Relaxed crystal structures

Ba2AmZrO6 (P4/mmm), relaxed in r2SCAN:
{"group": "P4/mmm", "cell": {"a": 6.107, "c": 4.27}, "sites": [["Ba", "2e", 0, 0.5, 0.5], ["Am", "1a", 0, 0, 0], ["Zr", "1c", 0.5, 0.5, 0], ["O", "1b", 0, 0, 0.5], ["O", "1d", 0.5, 0.5, 0.5], ["O", "4j", 0.2575, 0.2575, 0]]}

Sr2AmTiO6 (P4/mmm), relaxed in r2SCAN:
{"group": "P4/mmm", "cell": {"a": 5.84, "c": 4.139}, "sites": [["Sr", "2e", 0, 0.5, 0.5], ["Am", "1a", 0, 0, 0], ["Ti", "1c", 0.5, 0.5, 0], ["O", "1b", 0, 0, 0.5], ["O", "1d", 0.5, 0.5, 0.5], ["O", "4j", 0.2651, 0.2651, 0]]}

Ba2AmTiO6 (P4/mmm), relaxed in r2SCAN:
{"group": "P4/mmm", "cell": {"a": 5.925, "c": 4.206}, "sites": [["Ba", "2e", 0, 0.5, 0.5], ["Am", "1a", 0, 0, 0], ["Ti", "1c", 0.5, 0.5, 0], ["O", "1b", 0, 0, 0.5], ["O", "1d", 0.5, 0.5, 0.5], ["O", "4j", 0.2655, 0.2655, 0]]}

Sr2AmZrO6 (P4/mmm), relaxed in r2SCAN:
{"group": "P4/mmm", "cell": {"a": 6.037, "c": 4.218}, "sites": [["Sr", "2e", 0, 0.5, 0.5], ["Am", "1a", 0, 0, 0], ["Zr", "1c", 0.5, 0.5, 0], ["O", "1b", 0, 0, 0.5], ["O", "1d", 0.5, 0.5, 0.5], ["O", "4j", 0.2572, 0.2572, 0]]}

Ba2AmHfO6 (P4/mmm), relaxed in r2SCAN:
{"group": "P4/mmm", "cell": {"a": 6.09, "c": 4.254}, "sites": [["Ba", "2e", 0, 0.5, 0.5], ["Am", "1a", 0, 0, 0], ["Hf", "1c", 0.5, 0.5, 0], ["O", "1b", 0, 0, 0.5], ["O", "1d", 0.5, 0.5, 0.5], ["O", "4j", 0.2585, 0.2585, 0]]}

Ba2ThTiO6 (P4/mmm), relaxed in r2SCAN:
{"group": "P4/mmm", "cell": {"a": 5.996, "c": 4.382}, "sites": [["Ba", "2e", 0, 0.5, 0.5], ["Th", "1a", 0, 0, 0], ["Ti", "1c", 0.5, 0.5, 0], ["O", "1b", 0, 0, 0.5], ["O", "1d", 0.5, 0.5, 0.5], ["O", "4j", 0.2701, 0.2701, 0]]}
